Relaxed structures from a DFT study of CF2 adsorbed on α-quartz SiO2(0001) with 9.7 geminal silanols per nm²

They can include metastable forms and reference structures, such as a clean host or a free molecule. Learned potentials proposed many of the starting structures, and made any amorphous part.

A slab (CF2H28O84Si35), relaxed in r2SCAN+rVV10 with the first 56 atoms held:
150
Lattice="12.8783 0 0 -6.4392 11.153 0 0 0 26" pbc="T T F"
O 4.898 0.035 5
H 0.004 0.703 5.009
O 0.299 1.628 5
H 8.283 2.296 5.009
O 8.578 3.221 5
H 3.683 3.89 5.009
O 3.978 4.815 5
H -0.916 5.483 5.009
O -0.621 6.408 5
H 7.363 7.076 5.009
O 7.658 8.001 5
H 2.764 8.669 5.009
O 3.058 9.595 5
H -1.836 10.263 5.009
H 6.634 0.006 5.192
H 2.035 1.599 5.192
H 10.314 3.192 5.192
H 5.714 4.786 5.192
H 1.115 6.379 5.192
H -3.485 7.972 5.192
H 4.794 9.565 5.192
O 7.541 0.274 5.441
O 2.942 1.867 5.441
O -1.658 3.46 5.441
O 6.621 5.053 5.441
O 2.022 6.647 5.441
O -2.578 8.24 5.441
O 5.701 9.833 5.441
Si 4.106 0.968 6.098
Si -0.493 2.562 6.098
Si 7.786 4.155 6.098
Si 3.187 5.748 6.098
Si -1.413 7.341 6.098
Si 6.866 8.935 6.098
Si 2.267 10.528 6.098
O 9.677 0.513 6.697
O 5.077 2.107 6.697
O 0.478 3.7 6.697
O 8.757 5.293 6.697
O 4.157 6.887 6.697
O -0.442 8.48 6.697
O -5.042 10.073 6.697
O -0.869 1.538 7.291
O 7.41 3.131 7.291
O 2.81 4.724 7.291
O -1.789 6.317 7.291
O 6.49 7.911 7.291
O 1.891 9.504 7.291
O -2.709 11.097 7.291
Si 10.744 0.739 7.89
Si 6.144 2.333 7.89
Si 1.545 3.926 7.89
Si -3.054 5.519 7.89
Si 5.224 7.113 7.89
Si 0.625 8.706 7.89
Si -3.974 10.299 7.89
O 6.611 0.913 8.486
O 2.023 2.511 8.493
O 10.319 4.096 8.461
O 5.686 5.693 8.494
O 1.104 7.297 8.508
O -3.507 8.876 8.482
O 4.776 10.47 8.479
O 10.054 1.568 9.089
O 5.467 3.166 9.099
O 0.864 4.765 9.09
O 9.148 6.346 9.099
O 4.543 7.946 9.095
O -0.064 9.55 9.091
O -4.642 11.14 9.099
Si 1.756 1.48 9.708
Si 10.014 3.069 9.668
Si 5.413 4.658 9.707
Si 0.828 6.252 9.712
Si -3.776 7.843 9.696
Si 4.504 9.441 9.693
Si -0.095 11.042 9.706
O 8.549 3.31 10.295
O 4.913 0.124 10.418
O 0.295 1.689 10.372
O 3.959 4.849 10.383
O -0.63 6.46 10.376
O 7.642 8.037 10.359
O 3.055 9.646 10.375
O 7.5 0.126 10.812
O 2.89 1.722 10.837
O -1.748 3.287 10.814
O 6.546 4.897 10.837
O 1.962 6.465 10.847
O -2.635 8.086 10.815
O 5.651 9.684 10.804
Si 7.871 4.215 11.448
Si 4.187 1.056 11.528
Si -0.438 2.625 11.469
Si 3.252 5.762 11.516
Si -1.338 7.402 11.483
Si 6.943 8.989 11.465
Si 2.35 10.592 11.482
O 9.862 0.53 11.987
O 0.595 3.757 11.961
O 8.936 5.313 11.957
O 4.327 6.844 12.038
O -0.264 8.494 11.986
O -4.847 10.07 11.954
O 5.228 2.153 12.084
O 7.487 3.326 12.736
O 3.709 0.208 12.821
O -0.862 1.795 12.791
O 2.788 4.908 12.811
O -1.797 6.58 12.796
O 6.481 8.176 12.78
O 1.895 9.767 12.794
Si 10.772 0.884 13.28
Si 6.231 2.49 13.319
Si 1.481 4.079 13.279
Si -3.053 5.672 13.266
Si 5.258 7.253 13.3
Si 0.648 8.856 13.277
Si -3.973 10.431 13.271
O 6.931 1.205 14.011
O -2.315 4.424 13.986
O 6.04 6.048 14.037
O 1.39 7.615 13.999
O -3.232 9.191 13.998
O 5.079 10.783 13.982
H 1.66 1.873 14.077
O 2.035 2.78 14.058
H 6.519 0.33 14.158
H 10.157 3.555 14.174
H 5.701 5.138 14.21
H 0.977 6.741 14.169
H -3.636 8.316 14.171
H 4.67 9.913 14.169
H -5.899 11.071 14.234
O 1.489 0.149 14.255
H 8.899 1.565 14.297
O 9.851 1.769 14.301
H -0.358 4.851 14.286
O 0.595 5.049 14.256
H 7.935 6.377 14.256
O 8.893 6.567 14.265
H 3.376 7.973 14.282
O 4.33 8.164 14.297
H -1.237 9.563 14.268
O -0.283 9.756 14.28
O 5.5 3.48 14.375
H 4.762 3.173 14.972
C 3.382 2.808 16.107
F 2.909 1.665 16.49
F 2.645 3.715 16.669

A slab (CF2H28O84Si35), relaxed in r2SCAN+rVV10 with the first 56 atoms held:
150
Lattice="12.8783 0 0 -6.4392 11.153 0 0 0 26" pbc="T T F"
O 4.898 0.035 5
H 0.004 0.703 5.009
O 0.299 1.628 5
H 8.283 2.296 5.009
O 8.578 3.221 5
H 3.683 3.89 5.009
O 3.978 4.815 5
H -0.916 5.483 5.009
O -0.621 6.408 5
H 7.363 7.076 5.009
O 7.658 8.001 5
H 2.764 8.669 5.009
O 3.058 9.595 5
H -1.836 10.263 5.009
H 6.634 0.006 5.192
H 2.035 1.599 5.192
H 10.314 3.192 5.192
H 5.714 4.786 5.192
H 1.115 6.379 5.192
H -3.485 7.972 5.192
H 4.794 9.565 5.192
O 7.541 0.274 5.441
O 2.942 1.867 5.441
O -1.658 3.46 5.441
O 6.621 5.053 5.441
O 2.022 6.647 5.441
O -2.578 8.24 5.441
O 5.701 9.833 5.441
Si 4.106 0.968 6.098
Si -0.493 2.562 6.098
Si 7.786 4.155 6.098
Si 3.187 5.748 6.098
Si -1.413 7.341 6.098
Si 6.866 8.935 6.098
Si 2.267 10.528 6.098
O 9.677 0.513 6.697
O 5.077 2.107 6.697
O 0.478 3.7 6.697
O 8.757 5.293 6.697
O 4.157 6.887 6.697
O -0.442 8.48 6.697
O -5.042 10.073 6.697
O -0.869 1.538 7.291
O 7.41 3.131 7.291
O 2.81 4.724 7.291
O -1.789 6.317 7.291
O 6.49 7.911 7.291
O 1.891 9.504 7.291
O -2.709 11.097 7.291
Si 10.744 0.739 7.89
Si 6.144 2.333 7.89
Si 1.545 3.926 7.89
Si -3.054 5.519 7.89
Si 5.224 7.113 7.89
Si 0.625 8.706 7.89
Si -3.974 10.299 7.89
O 6.611 0.913 8.486
O 2.023 2.51 8.491
O 10.319 4.096 8.46
O 5.688 5.693 8.494
O 1.104 7.296 8.507
O -3.507 8.876 8.482
O 4.775 10.47 8.478
O 10.056 1.568 9.089
O 5.467 3.166 9.098
O 0.864 4.765 9.091
O 9.148 6.346 9.098
O 4.543 7.946 9.095
O -0.063 9.55 9.091
O -4.642 11.139 9.099
Si 1.756 1.48 9.707
Si 10.016 3.07 9.669
Si 5.415 4.659 9.706
Si 0.829 6.252 9.711
Si -3.776 7.843 9.695
Si 4.503 9.441 9.692
Si -0.096 11.042 9.706
O 8.552 3.308 10.296
O 4.911 0.123 10.418
O 0.296 1.688 10.371
O 3.96 4.85 10.381
O -0.63 6.459 10.375
O 7.642 8.038 10.358
O 3.054 9.646 10.374
O 7.499 0.127 10.812
O 2.89 1.723 10.836
O -1.744 3.289 10.812
O 6.548 4.896 10.836
O 1.963 6.465 10.847
O -2.635 8.085 10.814
O 5.651 9.684 10.803
Si 7.872 4.214 11.448
Si 4.187 1.056 11.528
Si -0.436 2.624 11.468
Si 3.253 5.763 11.515
Si -1.338 7.402 11.482
Si 6.943 8.99 11.463
Si 2.35 10.592 11.481
O 9.861 0.531 11.986
O 0.6 3.755 11.96
O 8.937 5.313 11.958
O 4.328 6.845 12.037
O -0.263 8.494 11.984
O -4.845 10.071 11.951
O 5.229 2.154 12.081
O 7.489 3.325 12.735
O 3.709 0.211 12.822
O -0.862 1.794 12.79
O 2.792 4.907 12.809
O -1.795 6.58 12.796
O 6.482 8.179 12.78
O 1.895 9.768 12.794
Si 10.772 0.885 13.279
Si 6.23 2.492 13.318
Si 1.486 4.077 13.278
Si -3.051 5.672 13.266
Si 5.26 7.254 13.299
Si 0.648 8.856 13.276
Si -3.973 10.432 13.27
O 6.923 1.208 14.018
O -2.314 4.424 13.986
O 6.043 6.05 14.034
O 1.39 7.615 13.998
O -3.231 9.192 13.995
O 5.077 10.783 13.981
H 1.657 1.872 14.072
O 2.037 2.777 14.059
H 6.511 0.331 14.157
H 10.159 3.555 14.172
H 5.704 5.138 14.205
H 0.979 6.74 14.166
H -3.634 8.317 14.169
H 4.669 9.912 14.168
H -5.902 11.068 14.231
O 1.486 0.147 14.253
H 8.899 1.567 14.297
O 9.852 1.77 14.3
H -0.353 4.849 14.286
O 0.6 5.049 14.255
H 7.937 6.377 14.255
O 8.895 6.568 14.265
H 3.377 7.97 14.282
O 4.331 8.164 14.296
H -1.239 9.561 14.264
O -0.285 9.755 14.278
O 5.498 3.488 14.369
H 4.765 3.185 14.973
C 3.398 2.791 16.114
F 2.968 1.621 16.463
F 2.632 3.654 16.704

A slab (CF2H28O84Si35), relaxed in r2SCAN+rVV10 with the first 56 atoms held:
150
Lattice="12.8783 0 0 -6.4392 11.153 0 0 0 26" pbc="T T F"
O 4.898 0.035 5
H 0.004 0.703 5.009
O 0.299 1.628 5
H 8.283 2.296 5.009
O 8.578 3.221 5
H 3.683 3.89 5.009
O 3.978 4.815 5
H -0.916 5.483 5.009
O -0.621 6.408 5
H 7.363 7.076 5.009
O 7.658 8.001 5
H 2.764 8.669 5.009
O 3.058 9.595 5
H -1.836 10.263 5.009
H 6.634 0.006 5.192
H 2.035 1.599 5.192
H 10.314 3.192 5.192
H 5.714 4.786 5.192
H 1.115 6.379 5.192
H -3.485 7.972 5.192
H 4.794 9.565 5.192
O 7.541 0.274 5.441
O 2.942 1.867 5.441
O -1.658 3.46 5.441
O 6.621 5.053 5.441
O 2.022 6.647 5.441
O -2.578 8.24 5.441
O 5.701 9.833 5.441
Si 4.106 0.968 6.098
Si -0.493 2.562 6.098
Si 7.786 4.155 6.098
Si 3.187 5.748 6.098
Si -1.413 7.341 6.098
Si 6.866 8.935 6.098
Si 2.267 10.528 6.098
O 9.677 0.513 6.697
O 5.077 2.107 6.697
O 0.478 3.7 6.697
O 8.757 5.293 6.697
O 4.157 6.887 6.697
O -0.442 8.48 6.697
O -5.042 10.073 6.697
O -0.869 1.538 7.291
O 7.41 3.131 7.291
O 2.81 4.724 7.291
O -1.789 6.317 7.291
O 6.49 7.911 7.291
O 1.891 9.504 7.291
O -2.709 11.097 7.291
Si 10.744 0.739 7.89
Si 6.144 2.333 7.89
Si 1.545 3.926 7.89
Si -3.054 5.519 7.89
Si 5.224 7.113 7.89
Si 0.625 8.706 7.89
Si -3.974 10.299 7.89
O 6.611 0.913 8.486
O 2.024 2.51 8.492
O 10.318 4.096 8.46
O 5.688 5.693 8.493
O 1.103 7.296 8.507
O -3.507 8.876 8.482
O 4.775 10.47 8.478
O 10.055 1.568 9.089
O 5.466 3.166 9.098
O 0.864 4.765 9.091
O 9.148 6.346 9.098
O 4.543 7.946 9.095
O -0.063 9.55 9.091
O -4.641 11.139 9.099
Si 1.756 1.48 9.707
Si 10.016 3.07 9.669
Si 5.414 4.659 9.706
Si 0.829 6.252 9.711
Si -3.776 7.843 9.695
Si 4.503 9.441 9.692
Si -0.096 11.042 9.706
O 8.551 3.308 10.296
O 4.911 0.123 10.418
O 0.295 1.688 10.37
O 3.96 4.85 10.38
O -0.63 6.459 10.376
O 7.642 8.038 10.359
O 3.054 9.646 10.374
O 7.499 0.126 10.812
O 2.89 1.723 10.836
O -1.745 3.289 10.812
O 6.548 4.896 10.836
O 1.963 6.465 10.847
O -2.635 8.086 10.814
O 5.651 9.684 10.803
Si 7.872 4.214 11.448
Si 4.187 1.056 11.528
Si -0.436 2.624 11.468
Si 3.253 5.763 11.514
Si -1.338 7.402 11.482
Si 6.943 8.99 11.464
Si 2.35 10.592 11.481
O 9.861 0.531 11.986
O 0.599 3.755 11.96
O 8.937 5.313 11.958
O 4.328 6.844 12.037
O -0.263 8.494 11.985
O -4.846 10.071 11.952
O 5.229 2.154 12.082
O 7.488 3.325 12.736
O 3.709 0.211 12.822
O -0.862 1.794 12.789
O 2.792 4.906 12.809
O -1.796 6.579 12.796
O 6.482 8.178 12.78
O 1.895 9.767 12.794
Si 10.772 0.884 13.279
Si 6.23 2.492 13.318
Si 1.485 4.077 13.277
Si -3.051 5.672 13.266
Si 5.259 7.253 13.299
Si 0.648 8.856 13.277
Si -3.973 10.432 13.27
O 6.925 1.207 14.016
O -2.314 4.424 13.986
O 6.043 6.049 14.034
O 1.39 7.615 13.998
O -3.231 9.192 13.995
O 5.078 10.782 13.981
H 1.658 1.872 14.073
O 2.036 2.777 14.058
H 6.513 0.331 14.157
H 10.158 3.555 14.173
H 5.705 5.138 14.205
H 0.979 6.74 14.166
H -3.634 8.317 14.17
H 4.67 9.912 14.168
H -5.901 11.069 14.232
O 1.487 0.147 14.254
H 8.899 1.566 14.297
O 9.852 1.77 14.3
H -0.353 4.849 14.286
O 0.6 5.049 14.254
H 7.937 6.377 14.255
O 8.895 6.568 14.265
H 3.377 7.97 14.282
O 4.331 8.162 14.296
H -1.238 9.562 14.265
O -0.284 9.755 14.279
O 5.5 3.486 14.371
H 4.764 3.186 14.973
C 3.393 2.809 16.113
F 2.956 1.644 16.475
F 2.629 3.681 16.692
